Relaxed point defects in CaMgSiO4 (Pnma)

Each is one defect in a periodic cell, named by the atoms that it adds and removes. Nearby atoms may have rearranged, and its site needn't be the most stable one. Unless it was free, the lattice is the bulk crystal's, which may come from another functional.

F in place of one O atom (Ca16FMg16O63Si16, charge -1), relaxed in r2SCAN:
112
Lattice="0 -6.3659 -9.6292 0 6.3659 -9.6292 11.0906 -6.3659 0" pbc="T T T"
O 1.615 -0.264 -17.925
Si 0.884 -1.571 -17.266
Mg 5.549 -3.175 -16.837
Si 10.205 -4.763 -16.41
O 9.473 -6.076 -15.739
O 9.441 -3.475 -15.736
O 6.12 -4.775 -15.637
O 0.829 -1.58 -15.646
O 6.405 -1.583 -15.644
O 0.573 1.617 -15.628
O 3.926 -3.458 -15.532
Si 4.651 -4.77 -14.862
Ca 3.056 -1.584 -14.557
Mg 11.058 -9.53 -14.437
Mg 0.002 0.017 -14.429
Ca 8.026 -4.785 -14.324
Si 6.443 -1.58 -14.028
O 7.179 -2.893 -13.363
O 7.157 -6.661 -13.342
O 4.975 -1.589 -13.26
O 7.168 -0.281 -13.342
O 10.501 -7.949 -13.222
O 4.707 -4.776 -13.247
O 10.237 -4.785 -13.194
O 1.605 -2.908 -13.136
O 1.621 -0.289 -13.131
Si 0.885 -1.596 -12.462
Mg 5.589 -3.191 -12.066
Ca 2.466 1.594 -12.138
Mg 5.531 -6.363 -12.036
Ca 2.451 -4.73 -12.005
Mg 5.537 -0.013 -12.024
Ca 8.592 -7.959 -11.916
Ca 8.586 -1.625 -11.908
Si 10.209 -4.801 -11.571
O 0.444 -4.898 -10.958
O 9.411 -9.847 -10.938
O 9.479 -6.11 -10.9
O 9.472 -3.49 -10.911
O 6.378 -7.972 -10.811
O 6.191 -4.806 -10.843
O 4.085 -3.408 -10.778
O 0.856 -1.608 -10.847
O 6.42 -1.573 -10.812
O 0.586 1.57 -10.808
O 6.095 1.59 -10.818
O 0.852 4.767 -10.809
O 3.951 -6.045 -10.7
O 3.903 0.265 -10.706
O 3.894 2.893 -10.713
Si 4.723 -4.737 -10.065
Si 4.628 1.581 -10.045
Ca 3.059 -7.926 -9.719
Mg 0.056 -3.256 -9.679
Ca 3.039 -1.661 -9.675
Mg 0.038 -0.062 -9.561
Mg 11.071 -0.002 -9.633
Mg 0.01 3.171 -9.606
Ca 8.046 -4.777 -9.49
Ca 7.999 1.596 -9.493
F 1.972 -3.805 -9.412
Si 6.435 -7.959 -9.192
Si 6.441 -1.583 -9.194
O 7.167 -9.262 -8.516
O 7.182 -6.658 -8.533
O 7.185 -2.885 -8.526
O 7.158 -0.274 -8.506
O 10.255 -11.15 -8.402
O 10.653 -8.091 -8.401
O 4.969 -7.95 -8.422
O 10.241 -4.765 -8.395
O 4.762 -4.736 -8.445
O 4.975 -1.59 -8.426
O 10.507 -1.589 -8.412
O 4.687 1.596 -8.427
O 1.613 -0.261 -8.284
O 1.625 3.484 -8.295
Si 1.045 -1.666 -7.499
Ca 2.447 -4.625 -7.383
Ca 2.453 1.59 -7.304
Ca 8.696 -7.957 -7.156
Mg 5.543 -6.354 -7.227
Mg 5.547 -3.177 -7.212
Mg 5.524 0.002 -7.216
Ca 8.604 -1.571 -7.106
Si 10.176 -4.754 -6.778
O 9.404 -6.044 -6.133
O 9.438 -3.438 -6.123
O 6.107 -4.781 -6.011
O 6.384 -1.594 -5.997
O 0.541 1.627 -5.99
O 3.9 -6.073 -5.934
O 3.934 -3.456 -5.889
O 0.685 -1.433 -5.897
O 3.917 0.293 -5.905
Si 4.636 -4.782 -5.243
Ca 3.001 -1.58 -4.959
Mg 11.066 -9.492 -4.8
Mg 11.036 -6.32 -4.759
Ca 7.985 -4.768 -4.722
Si 6.408 -1.597 -4.377
O 7.137 -2.903 -3.704
O 4.68 -4.794 -3.62
O 10.11 -4.778 -3.624
O 4.939 -1.588 -3.613
O 10.493 -7.93 -3.527
O 1.606 -2.88 -3.485
O 1.627 -0.256 -3.449
Si 0.888 -1.567 -2.802
Mg 5.518 -3.187 -2.399
Si 10.066 -4.817 -2.007
O 9.323 -6.097 -1.298

F in place of one O atom (Ca16FMg16O63Si16, atomic moments summing to 0.5 μB), relaxed in r2SCAN:
112
Lattice="0 -6.3659 -9.6292 0 6.3659 -9.6292 11.0906 -6.3659 0" pbc="T T T"
O 1.614 -0.284 -17.939
Si 0.879 -1.589 -17.273
Mg 5.544 -3.182 -16.844
Si 10.203 -4.754 -16.419
O 9.48 -6.07 -15.752
O 9.453 -3.462 -15.735
O 0.837 -1.585 -15.654
O 0.582 1.638 -15.651
O 6.119 -4.78 -15.643
O 6.403 -1.589 -15.636
O 3.922 -3.467 -15.534
Si 4.654 -4.778 -14.867
Ca 3.059 -1.593 -14.549
Mg 11.07 -9.533 -14.446
Mg 11.052 -3.164 -14.396
Mg 0.001 0.014 -14.445
Ca 8.022 -4.782 -14.33
Si 6.439 -1.588 -14.017
O 7.162 -6.657 -13.348
O 4.704 -4.782 -13.251
O 7.172 -2.899 -13.35
O 4.97 -1.591 -13.251
O 7.168 -0.284 -13.341
O 10.499 -7.947 -13.238
O 10.239 -4.781 -13.207
O 1.607 -2.9 -13.131
O 1.617 -0.283 -13.137
Si 0.876 -1.587 -12.47
Ca 2.475 -4.758 -12.1
Mg 5.566 -3.194 -12.051
Ca 2.475 1.596 -12.147
Mg 5.541 -6.369 -12.034
Mg 5.544 -0.002 -12.033
Ca 8.594 -7.959 -11.93
Ca 8.584 -1.614 -11.899
Si 10.204 -4.794 -11.585
O 9.435 -9.84 -10.941
O 9.479 -6.106 -10.913
O 0.513 -4.84 -10.908
O 9.469 -3.488 -10.915
O 0.835 -1.585 -10.851
O 6.386 -7.966 -10.814
O 6.156 -4.798 -10.832
O 4.003 -3.447 -10.768
O 6.394 -1.585 -10.814
O 0.583 1.57 -10.82
O 6.11 1.592 -10.823
O 0.845 4.764 -10.812
O 3.928 -6.066 -10.713
O 3.911 0.282 -10.727
O 3.908 2.899 -10.724
Si 4.686 -4.762 -10.063
Si 4.642 1.591 -10.055
Ca 3.078 -1.615 -9.768
Ca 3.059 -7.947 -9.73
Mg 0.002 -3.227 -9.694
Mg 0.03 -0.044 -9.616
Mg 11.076 -0.004 -9.632
Mg 0.005 3.17 -9.616
Ca 8.035 -4.779 -9.5
Ca 8.008 1.588 -9.505
Si 6.433 -7.961 -9.196
Si 6.43 -1.591 -9.196
F 1.849 -3.485 -9.073
O 7.168 -9.265 -8.521
O 7.178 -6.659 -8.528
O 7.17 -2.894 -8.528
O 7.153 -0.283 -8.516
O 10.25 -11.128 -8.41
O 10.638 -8.074 -8.377
O 4.967 -7.955 -8.424
O 4.721 -4.759 -8.443
O 10.264 -4.809 -8.402
O 4.958 -1.596 -8.432
O 10.503 -1.597 -8.414
O 4.685 1.593 -8.436
O 1.656 -0.312 -8.295
O 1.619 3.467 -8.304
Si 0.934 -1.545 -7.479
Ca 2.486 -4.771 -7.341
Ca 2.478 1.603 -7.309
Mg 5.548 -6.363 -7.222
Mg 5.541 -3.181 -7.22
Mg 5.527 -0.004 -7.219
Ca 8.626 -7.962 -7.119
Ca 8.6 -1.579 -7.105
Si 10.194 -4.777 -6.783
O 9.439 -6.074 -6.124
O 9.454 -3.462 -6.136
O 6.108 -4.773 -6.015
O 6.378 -1.596 -6.002
O 0.562 1.601 -5.999
O 3.912 -6.082 -5.92
O 3.908 -3.465 -5.908
O 0.737 -1.457 -5.879
O 3.913 0.284 -5.905
Si 4.642 -4.775 -5.243
Ca 3.038 -1.583 -4.903
Mg 11.037 -6.318 -4.734
Ca 7.999 -4.772 -4.718
Si 6.42 -1.596 -4.383
O 7.152 -2.903 -3.713
O 4.686 -4.778 -3.624
O 10.163 -4.772 -3.611
O 4.954 -1.592 -3.61
O 10.488 -7.942 -3.539
O 1.603 -2.89 -3.485
O 1.614 -0.271 -3.456
Si 0.879 -1.582 -2.802
Mg 5.535 -3.185 -2.402
Si 10.13 -4.8 -1.993
O 9.394 -6.091 -1.298

F in place of one O atom (Ca32FMg32O127Si32, charge +1), relaxed in r2SCAN:
224
Lattice="-11.0906 0 9.6292 11.0906 0 9.6292 0 12.7319 9.6292" pbc="T T T"
Si -1.027 1.591 2.787
O -1.591 0.285 3.532
F 0.565 1.589 3.537
O 3.9 0.288 3.692
Mg -0.079 3.277 4.883
Ca -3.111 1.591 4.988
O -0.808 1.591 5.989
O 4.67 1.591 5.99
O 1.58 3.463 6.11
O -0.598 4.818 6.052
O 1.628 6.08 6.118
Si 0.886 4.789 6.802
Ca 2.48 1.591 7.108
Mg 5.529 3.186 7.216
Ca -2.507 4.8 7.362
Si -0.87 1.591 7.626
Si -0.886 7.969 7.66
O -1.612 0.285 8.278
O -1.612 2.897 8.277
O -1.621 6.662 8.331
O -4.959 1.592 8.409
O 0.584 1.591 8.409
O 6.1 1.592 8.411
O -4.711 4.779 8.44
O 0.854 4.779 8.415
O 0.583 7.966 8.428
O -7.166 0.282 8.54
O 3.904 0.285 8.524
O -7.165 2.901 8.54
O 3.904 2.898 8.524
O 3.918 6.649 8.533
Si -6.418 1.592 9.185
Si 4.638 1.592 9.194
Ca 3.06 4.777 9.528
Mg 0.001 3.185 9.625
Mg 0.002 6.374 9.636
Mg -0.001 9.552 9.637
Ca -3.055 1.591 9.725
Ca 7.988 1.591 9.675
Ca -3.065 7.961 9.742
Si -4.663 4.774 10.059
Si 6.434 4.767 10.059
O -3.919 3.466 10.718
O 7.178 3.46 10.731
O -3.929 6.081 10.726
O -6.362 1.592 10.807
O -0.849 1.592 10.835
O 4.701 1.592 10.812
O 10.221 1.592 10.842
O -6.129 4.767 10.833
O -0.584 4.775 10.831
O 4.969 4.768 10.831
O 4.696 7.958 10.819
O -0.596 11.159 10.838
O 1.618 3.467 10.937
O 1.619 6.083 10.943
O -0.844 7.967 10.853
O -9.5 3.431 10.96
O 1.613 9.862 10.965
O 1.591 12.485 10.961
Si 0.882 4.773 11.606
Si 0.865 11.163 11.618
Ca -8.486 1.592 11.807
Ca 2.481 1.592 11.925
Ca 2.482 7.96 11.926
Mg 5.544 0.001 12.035
Mg -5.523 3.19 12.042
Mg 5.544 3.183 12.035
Mg -5.548 6.367 12.037
Mg 5.538 6.368 12.035
Mg 5.543 9.549 12.037
Ca -2.483 4.779 12.145
Ca 8.587 4.806 12.141
Ca -2.504 11.109 12.14
Si -0.891 1.592 12.457
Si -0.886 7.959 12.471
O -1.626 0.285 13.128
O -1.626 2.898 13.128
O -1.621 6.653 13.137
O -1.621 9.267 13.144
O -4.98 1.592 13.247
O 0.576 1.592 13.229
O 6.138 1.592 13.247
O 9.503 2.899 13.162
O -10.289 4.732 13.238
O 0.84 4.772 13.225
O -4.969 7.957 13.244
O 0.581 7.959 13.242
O 6.122 7.958 13.244
O 0.801 11.184 13.238
O 3.93 0.286 13.344
O -7.19 2.895 13.322
O 3.93 2.898 13.344
O -4.704 4.771 13.254
O 6.4 4.775 13.255
O -7.173 6.647 13.344
O 3.92 6.653 13.343
O -7.171 9.262 13.343
O 3.918 9.268 13.344
O -4.691 11.14 13.255
Si -6.452 1.591 14.003
Si 4.662 1.592 14.013
Si -6.437 7.956 14.013
Si 4.654 7.96 14.014
Ca -8.032 4.778 14.331
Ca 3.057 4.776 14.327
Ca 3.058 11.137 14.331
Mg -0.002 0.001 14.44
Mg -0.002 3.182 14.44
Mg -0.001 6.359 14.446
Mg 11.087 6.393 14.461
Mg -0.004 9.523 14.461
Mg -0.079 12.64 14.513
Ca -3.06 1.592 14.55
Ca -3.066 7.948 14.559
Ca 8.025 7.968 14.559
Si -4.665 4.77 14.873
Si 6.434 4.785 14.874
Si -4.657 11.13 14.874
Si 6.426 11.145 14.873
O -3.934 3.462 15.543
O 7.174 3.478 15.546
O -3.931 6.075 15.545
O 7.165 6.09 15.547
O -3.926 9.825 15.547
O 7.16 9.84 15.545
O -3.917 12.437 15.546
O 4.713 1.592 15.632
O -6.136 4.77 15.638
O 4.966 4.779 15.64
O -6.396 7.953 15.632
O 4.695 7.962 15.632
O -6.124 11.136 15.64
O 4.955 11.145 15.638
O -0.844 1.592 15.66
O -0.58 4.77 15.657
O -0.846 7.945 15.67
O 10.246 7.971 15.67
O 1.628 9.835 15.748
O -0.598 11.097 15.682
O 1.58 12.451 15.74
O 1.624 3.464 15.755
O 1.623 6.077 15.754
O -9.468 9.839 15.754
Si 0.889 4.771 16.422
Si 0.886 11.125 16.432
Ca 2.487 1.592 16.74
Ca -8.605 7.962 16.74
Ca 2.486 7.953 16.74
Mg 5.539 3.195 16.848
Mg 5.536 6.375 16.85
Mg -5.555 9.54 16.85
Mg -5.552 12.72 16.849
Mg 5.529 12.729 16.845
Mg -5.552 6.363 16.852
Mg 5.539 9.552 16.852
Ca -2.49 4.777 16.958
Ca -2.507 11.115 16.992
Ca 8.601 11.138 16.958
Si -0.886 1.592 17.276
Si -0.886 7.946 17.289
O -1.624 0.286 17.946
O -1.624 2.897 17.946
O 0.851 4.773 18.045
O -1.621 6.641 17.959
O -1.621 9.253 17.96
O 9.469 9.275 17.959
O -10.24 11.142 18.045
O 0.854 11.135 18.045
O 0.578 1.592 18.059
O -4.705 4.765 18.07
O 0.583 7.95 18.057
O -4.969 7.955 18.06
O 6.122 7.96 18.059
O -4.712 11.137 18.069
O 6.385 11.15 18.07
O 3.918 6.651 18.164
O -7.173 9.264 18.165
O 3.919 9.267 18.161
Si -6.436 7.955 18.83
Si 4.655 7.96 18.83
Mg -0.001 3.206 19.223
Ca 3.061 4.782 19.153
Ca -8.03 11.134 19.154
Ca 3.06 11.138 19.157
Mg -0.002 6.363 19.266
Mg 0.001 9.542 19.265
Mg 0.001 12.73 19.254
Ca -3.065 7.955 19.372
Si -4.663 11.141 19.688
Si 6.434 11.148 19.688
O -3.92 12.449 20.347
O -3.923 6.075 20.359
O 4.696 7.958 20.448
O -3.929 9.835 20.355
O 7.167 9.839 20.359
O 7.178 12.455 20.359
O -0.596 4.757 20.467
O -0.844 7.949 20.482
O -6.129 11.149 20.462
O -0.584 11.141 20.461
O 4.969 11.147 20.46
O 1.614 6.054 20.593
O 1.619 9.833 20.572
O 1.619 12.449 20.566
Si 0.866 4.753 21.246
Si 0.882 11.142 21.236
Ca 2.482 7.956 21.555
Mg 5.538 9.547 21.664
Mg -5.523 12.726 21.671
Ca -2.483 11.137 21.774
Si -0.886 7.957 22.1
O -1.62 6.648 22.773
O -1.621 9.263 22.767
O 0.581 7.956 22.871
O -4.704 11.144 22.883
O 0.84 11.143 22.854
Ca 3.057 11.14 23.957
Mg 0 9.556 24.075
O -3.934 12.453 25.172
O -0.58 11.146 25.286
O 1.624 12.452 25.384
Si 0.889 11.145 26.052
Mg -0.001 12.709 28.853

F in place of one O atom (Ca16FMg16O63Si16, atomic moments summing to 0.5 μB), loosely relaxed in HSE06:
112
Lattice="0 -6.3659 -9.6292 0 6.3659 -9.6292 11.0906 -6.3659 0" pbc="T T T"
O 1.647 -0.3 -17.946
Si 0.89 -1.591 -17.285
Mg 5.56 -3.188 -16.86
Si 9.546 -4.775 -16.712
O 9.538 -6.082 -15.733
O 9.539 -3.469 -15.733
O 0.847 -1.579 -15.669
O 6.128 -4.776 -15.629
O 3.924 -3.471 -15.551
O 6.407 -1.595 -15.635
F 0.935 1.59 -15.278
Si 4.654 -4.775 -14.881
Ca 3.055 -1.591 -14.565
Mg 0.005 0.02 -14.452
Mg 0.005 3.161 -14.452
Ca 8.012 -4.775 -14.249
Si 6.435 -1.591 -14.018
O 7.167 -6.66 -13.341
O 4.692 -4.775 -13.264
O 7.167 -2.892 -13.339
O 4.964 -1.593 -13.263
O 7.162 -0.285 -13.348
O 10.509 -7.956 -13.236
O 10.233 -4.775 -13.222
O 1.612 -2.905 -13.148
O 1.628 -0.301 -13.127
Si 0.885 -1.6 -12.473
Ca 2.479 -4.775 -12.168
Ca 2.464 1.591 -12.171
Mg 5.52 -0.003 -12.053
Mg 5.531 -6.371 -12.042
Mg 5.532 -3.18 -12.041
Ca 8.609 -7.966 -11.926
Ca 8.608 -1.585 -11.926
Si 10.196 -4.775 -11.605
O 9.466 -9.838 -10.934
O 9.46 -6.081 -10.944
O 0.584 -4.775 -10.872
O 9.46 -3.469 -10.943
O 0.848 -1.603 -10.855
O 6.087 1.59 -10.856
O 0.848 4.783 -10.856
O 6.375 -7.949 -10.827
O 6.107 -4.776 -10.832
O 6.376 -1.602 -10.827
O 0.569 1.591 -10.841
O 3.908 -6.081 -10.739
O 3.909 -3.469 -10.739
O 3.899 0.284 -10.737
O 3.899 2.897 -10.738
Si 4.639 -4.775 -10.071
Si 4.629 1.59 -10.074
Ca 3.059 -7.961 -9.741
Ca 3.059 -1.59 -9.741
Mg 0.03 -6.363 -9.641
Mg 11.088 -6.37 -9.632
Mg 0.03 -3.188 -9.64
Mg 11.087 -3.181 -9.631
Ca 7.96 1.591 -9.588
Ca 8.018 -4.775 -9.531
Si 6.423 -7.945 -9.211
Si 6.424 -1.606 -9.211
O 7.165 -9.247 -8.56
O 7.166 -0.304 -8.56
O 7.158 -6.643 -8.54
O 4.672 -4.774 -8.454
O 7.158 -2.909 -8.539
O 4.697 1.591 -8.458
O 10.456 -11.142 -8.411
O 4.963 -7.956 -8.437
O 10.517 -7.966 -8.424
O 10.228 -4.774 -8.413
O 4.964 -1.595 -8.437
O 10.516 -1.585 -8.424
O 1.647 -2.885 -8.317
O 1.614 -0.281 -8.318
O 1.614 3.462 -8.319
Si 0.89 -1.594 -7.655
Ca 2.462 -4.775 -7.35
Ca 2.478 1.591 -7.332
Mg 5.534 -6.366 -7.231
Mg 5.534 -3.185 -7.23
Mg 5.56 0.004 -7.231
Ca 8.605 -7.944 -7.126
Ca 8.605 -1.607 -7.126
Si 10.193 -4.775 -6.797
O 9.459 -6.081 -6.132
O 9.459 -3.469 -6.131
O 6.111 -4.776 -6.02
O 0.848 -1.607 -6.039
O 6.407 -1.591 -6.005
O 0.566 1.591 -6.03
O 3.915 -6.083 -5.93
O 3.916 -3.468 -5.931
O 3.924 0.286 -5.921
Si 4.641 -4.775 -5.262
Ca 3.055 -1.594 -4.935
Mg 11.079 -6.37 -4.819
Mg 11.08 -3.181 -4.819
Ca 8.016 -4.775 -4.715
Si 6.435 -1.596 -4.388
O 7.161 -2.901 -3.717
O 10.508 -7.961 -3.607
O 4.676 -4.775 -3.645
O 10.219 -4.774 -3.598
O 4.964 -1.592 -3.634
O 1.628 -2.884 -3.499
O 1.613 -0.281 -3.519
Si 0.885 -1.586 -2.844
Mg 5.52 -3.183 -2.424
Si 10.198 -4.775 -1.98
O 9.466 -6.077 -1.305

F in place of one O atom (Ca16FMg16O63Si16, charge -1), loosely relaxed in HSE06:
112
Lattice="0 -6.3659 -9.6292 0 6.3659 -9.6292 11.0906 -6.3659 0" pbc="T T T"
O 1.75 -0.396 -17.932
Si 0.924 -1.638 -17.279
Si 9.601 -4.776 -16.854
Mg 5.547 -3.186 -16.878
O 9.617 -6.068 -15.733
O 6.112 -4.776 -15.65
O 9.614 -3.482 -15.734
O 0.876 -1.632 -15.663
O 3.916 -3.47 -15.555
O 6.402 -1.602 -15.644
F 1.086 1.592 -15.075
Si 4.652 -4.776 -14.891
Ca 3.046 -1.591 -14.565
Ca 8.082 -4.775 -14.371
Mg 0.008 0.03 -14.449
Mg 0.007 3.152 -14.449
Si 6.44 -1.603 -14.029
O 7.178 -6.649 -13.359
O 7.178 -2.903 -13.358
O 7.157 -0.291 -13.351
O 4.688 -4.775 -13.274
O 4.966 -1.606 -13.276
O 10.502 -7.967 -13.224
O 10.224 -4.774 -13.201
O 1.598 -2.926 -13.148
O 1.632 -0.332 -13.108
Si 0.878 -1.623 -12.462
Ca 2.477 -4.775 -12.17
Ca 2.432 1.591 -12.209
Mg 5.539 -6.359 -12.056
Mg 5.539 -3.193 -12.056
Mg 5.501 -0.006 -12.075
Ca 8.606 -7.977 -11.913
Ca 8.606 -1.574 -11.912
Si 10.176 -4.775 -11.593
O 9.478 -9.839 -10.87
O 9.446 -6.084 -10.929
O 0.595 -4.774 -10.865
O 9.445 -3.466 -10.928
O 6.058 1.589 -10.888
O 6.351 -7.929 -10.842
O 3.901 -6.081 -10.756
O 6.098 -4.776 -10.834
O 3.901 -3.469 -10.756
O 0.846 -1.621 -10.846
O 6.351 -1.624 -10.842
O 3.877 0.286 -10.769
O 0.555 1.591 -10.84
O 3.878 2.895 -10.769
O 0.845 4.802 -10.846
Si 4.624 -4.775 -10.078
Si 4.605 1.59 -10.102
Ca 3.057 -7.973 -9.767
Ca 3.056 -1.578 -9.766
Mg 11.08 -6.37 -9.63
Mg 0.082 -6.329 -9.565
Mg 0.082 -3.221 -9.565
Mg 11.08 -3.181 -9.631
Ca 8.003 -4.776 -9.518
Ca 7.907 1.59 -9.548
Si 6.39 -7.925 -9.224
Si 6.39 -1.628 -9.224
O 7.106 -9.233 -8.586
O 7.106 -0.319 -8.587
O 7.136 -6.636 -8.546
O 4.651 -4.775 -8.465
O 7.136 -2.916 -8.544
O 4.67 1.59 -8.485
O 10.55 -7.961 -8.413
O 4.932 -7.939 -8.447
O 10.201 -4.774 -8.412
O 4.931 -1.613 -8.446
O 10.55 -1.589 -8.413
O 1.75 -2.788 -8.303
O 1.604 -0.221 -8.335
O 1.604 3.403 -8.337
O 10.972 -11.14 -8.181
Si 0.924 -1.546 -7.649
Ca 2.303 -4.775 -7.35
Ca 2.467 1.591 -7.313
Mg 5.5 -6.36 -7.242
Mg 5.501 -3.192 -7.241
Mg 5.546 0 -7.249
Ca 8.621 -8.037 -7.144
Ca 8.621 -1.513 -7.144
Si 10.161 -4.775 -6.797
O 9.43 -6.088 -6.137
O 9.431 -3.462 -6.137
O 6.085 -4.776 -6.029
O 0.875 -1.554 -6.033
O 6.402 -1.585 -6.015
O 0.533 1.59 -6.023
O 3.892 -6.089 -5.94
O 3.892 -3.462 -5.94
O 3.915 0.285 -5.925
Si 4.605 -4.776 -5.283
Ca 3.046 -1.595 -4.936
Mg 11.057 -6.369 -4.818
Mg 11.057 -3.182 -4.819
Ca 7.99 -4.775 -4.728
Si 6.44 -1.583 -4.4
O 4.652 -4.776 -3.664
O 7.156 -2.895 -3.721
O 10.502 -7.95 -3.594
O 10.181 -4.774 -3.562
O 4.967 -1.58 -3.647
O 1.633 -2.852 -3.478
O 1.597 -0.258 -3.517
Si 0.878 -1.562 -2.833
Mg 5.502 -3.18 -2.446
Si 10.192 -4.774 -1.938
O 9.478 -6.075 -1.242

As in place of one Si atom (AsCa16Mg16O64Si15, charge -1), loosely relaxed in r2SCAN:
112
Lattice="0 -6.3659 -9.6292 0 6.3659 -9.6292 11.0906 -6.3659 0" pbc="T T T"
O 1.639 -0.26 -17.924
Si 0.895 -1.568 -17.263
Mg 5.541 -3.182 -16.833
Si 10.203 -4.775 -16.412
O 9.465 -6.082 -15.742
O 9.465 -3.469 -15.742
O 6.112 -4.775 -15.624
O 0.863 -1.561 -15.644
O 6.429 -1.617 -15.643
O 0.575 1.591 -15.627
O 3.909 -3.462 -15.523
Si 4.644 -4.774 -14.864
Ca 3.074 -1.543 -14.563
Mg 11.07 -6.361 -14.419
Mg 0.012 -3.182 -14.425
Mg 11.07 -3.189 -14.419
Ca 8.014 -4.775 -14.324
Si 6.436 -1.576 -14.024
O 7.142 -0.251 -13.368
O 7.169 -6.67 -13.335
O 7.169 -2.88 -13.334
O 4.96 -1.587 -13.265
O 10.505 -7.956 -13.217
O 4.706 -4.774 -13.249
O 10.197 -4.775 -13.181
O 1.633 -2.878 -13.135
O 1.606 -0.271 -13.123
Si 0.886 -1.585 -12.456
Ca 2.473 -4.775 -12.191
Mg 5.55 -6.378 -12.044
Mg 5.55 -3.172 -12.043
Mg 5.472 0.012 -12.017
Ca 2.374 1.591 -12.037
Ca 8.588 -7.969 -11.916
Ca 8.587 -1.581 -11.916
Si 10.121 -4.774 -11.554
O 9.484 -9.833 -10.943
O 6.345 -8.064 -10.868
O 9.416 -6.094 -10.897
O 9.416 -3.454 -10.896
O 6.344 -1.487 -10.867
O 3.905 -6.089 -10.793
O 0.59 -4.774 -10.839
O 6.116 -4.775 -10.817
O 3.904 -3.461 -10.793
O 0.848 -1.593 -10.836
O 0.504 1.592 -10.788
O 6.067 1.591 -10.805
O 0.848 4.774 -10.836
O 3.862 0.278 -10.644
O 3.863 2.905 -10.647
Si 4.62 -4.775 -10.113
Si 4.611 1.592 -10.012
Ca 3.062 -7.926 -9.714
Ca 3.061 -1.624 -9.714
Mg 0.013 -6.35 -9.621
Mg 11.056 -6.376 -9.604
Mg 0.013 -3.199 -9.621
Mg 11.056 -3.173 -9.603
Ca 8.031 1.591 -9.569
Si 6.433 -8.071 -9.252
Ca 7.964 -4.774 -9.276
Si 6.433 -1.478 -9.252
O 7.27 -6.817 -8.685
O 7.269 -2.732 -8.684
O 7.128 -9.369 -8.531
O 4.596 -4.774 -8.507
O 7.128 -0.181 -8.531
O 10.247 -11.14 -8.403
O 4.988 -7.965 -8.449
O 10.521 -7.99 -8.41
O 10.283 -4.774 -8.389
O 4.988 -1.584 -8.449
O 10.522 -1.56 -8.409
O 4.668 1.593 -8.394
O 1.638 -2.925 -8.295
O 1.618 -0.304 -8.3
O 1.619 3.486 -8.3
Si 0.894 -1.616 -7.634
Mg 5.686 -6.312 -7.35
Mg 5.686 -3.237 -7.349
Ca 2.483 1.591 -7.339
Ca 2.563 -4.776 -7.247
Mg 5.541 0 -7.204
Ca 8.6 -7.951 -7.126
Ca 8.601 -1.599 -7.126
O 6.834 -4.775 -6.926
Si 10.257 -4.775 -6.773
O 9.554 -6.106 -6.122
O 9.554 -3.444 -6.122
O 0.86 -1.624 -6.015
O 6.428 -1.569 -6.014
O 0.631 1.59 -5.995
O 4.101 -6.083 -5.942
O 4.096 -3.463 -5.944
O 3.909 0.279 -5.893
As 4.984 -4.771 -5.075
Ca 7.927 -4.775 -4.959
Ca 3.073 -1.639 -4.933
Mg 0.011 -0.002 -4.795
Si 6.436 -1.609 -4.395
O 7.143 -2.934 -3.738
O 10.503 -7.96 -3.588
O 10.277 -4.774 -3.604
O 4.961 -1.598 -3.635
O 1.604 -2.912 -3.494
O 1.632 -0.306 -3.505
O 4.398 -4.775 -3.403
Si 0.884 -1.599 -2.827
Mg 5.474 -3.196 -2.388
Si 10.213 -4.775 -1.993
O 9.485 -6.082 -1.314
